Relaxed structures from a DFT study of the reaction Ga(CH3)3(g) → Ga(CH3)2* + CH3* (dissociative adsorption; Ga(CH3)2 goes to the N atom and CH3 to the Al atom) at two bonded surface atoms (bare Al and bare N) on clean GaN(10-10)

They can include metastable forms and reference structures, such as a clean host or a free molecule. Learned potentials proposed many of the starting structures, and made any amorphous part.

A slab (AlGa47H16N48), relaxed in r2SCAN+rVV10 with the first 48 atoms held:
112
Lattice="12.7076 0 0 0 10.3482 0 0 0 25" pbc="T T F"
H 0 4.658 6
H 3.177 4.658 6
H 6.354 4.658 6
H 9.531 4.658 6
H 0 9.832 6
H 3.177 9.832 6
H 6.354 9.832 6
H 9.531 9.832 6
H 0 2.281 6.529
H 3.177 2.281 6.529
H 6.354 2.281 6.529
H 9.531 2.281 6.529
H 0 7.455 6.529
H 3.177 7.455 6.529
H 6.354 7.455 6.529
H 9.531 7.455 6.529
Ga 0 0 7.483
Ga 3.177 0 7.483
Ga 6.354 0 7.483
Ga 9.531 0 7.483
N 0 1.949 7.483
N 3.177 1.949 7.483
N 6.354 1.949 7.483
N 9.531 1.949 7.483
Ga 0 5.174 7.483
Ga 3.177 5.174 7.483
Ga 6.354 5.174 7.483
Ga 9.531 5.174 7.483
N 0 7.123 7.483
N 3.177 7.123 7.483
N 6.354 7.123 7.483
N 9.531 7.123 7.483
Ga 1.589 2.587 8.4
Ga 4.765 2.587 8.4
Ga 7.942 2.587 8.4
Ga 11.119 2.587 8.4
N 1.589 4.536 8.4
N 4.765 4.536 8.4
N 7.942 4.536 8.4
N 11.119 4.536 8.4
Ga 1.589 7.761 8.4
Ga 4.765 7.761 8.4
Ga 7.942 7.761 8.4
Ga 11.119 7.761 8.4
N 1.589 9.71 8.4
N 4.765 9.71 8.4
N 7.942 9.71 8.4
N 11.119 9.71 8.4
N 1.59 1.923 10.223
N 4.765 1.922 10.22
N 7.941 1.923 10.223
N 11.119 1.923 10.221
Ga 1.588 5.133 10.246
Ga 4.765 5.133 10.245
Ga 7.943 5.133 10.245
Ga 11.119 5.132 10.246
N 1.589 7.098 10.222
N 4.766 7.098 10.221
N 7.942 7.098 10.222
N 11.119 7.097 10.221
Ga 1.589 10.306 10.246
Ga 4.765 10.306 10.245
Ga 7.942 10.306 10.246
Ga 11.119 10.307 10.246
Ga 0.001 2.587 11.108
Ga 3.178 2.589 11.108
Ga 6.353 2.589 11.108
Ga 9.53 2.587 11.108
Ga 0 7.76 11.108
Ga 3.178 7.758 11.11
Ga 6.353 7.758 11.11
Ga 9.531 7.76 11.108
N 0 4.522 11.163
N 3.176 4.523 11.159
N 6.355 4.523 11.159
N 9.531 4.522 11.162
N 0 9.696 11.163
N 3.177 9.695 11.164
N 6.353 9.695 11.164
N 9.531 9.696 11.163
N 0.004 1.903 12.998
N 3.206 1.914 13.009
N 6.325 1.914 13.009
N 9.526 1.903 12.998
N 0.001 7.077 12.999
N 3.182 7.071 13.002
N 6.349 7.071 13.002
N 9.53 7.077 12.999
Ga 0.002 5.129 13.087
Ga 3.192 5.118 13.091
Ga 6.339 5.118 13.091
Ga 9.529 5.129 13.087
Ga 0 10.304 13.086
Ga 3.176 10.309 13.083
Ga 6.355 10.309 13.083
Ga 9.53 10.304 13.086
Ga 1.598 2.721 13.631
Al 4.765 2.69 13.611
Ga 7.932 2.721 13.632
Ga 11.119 2.722 13.635
Ga 1.592 7.895 13.635
Ga 4.765 7.903 13.638
Ga 7.939 7.895 13.635
Ga 11.119 7.897 13.636
N 4.765 4.435 13.853
N 1.592 4.512 13.886
N 7.939 4.512 13.886
N 11.119 4.513 13.888
N 1.59 9.687 13.888
N 4.765 9.695 13.893
N 7.94 9.688 13.887
N 11.119 9.688 13.89
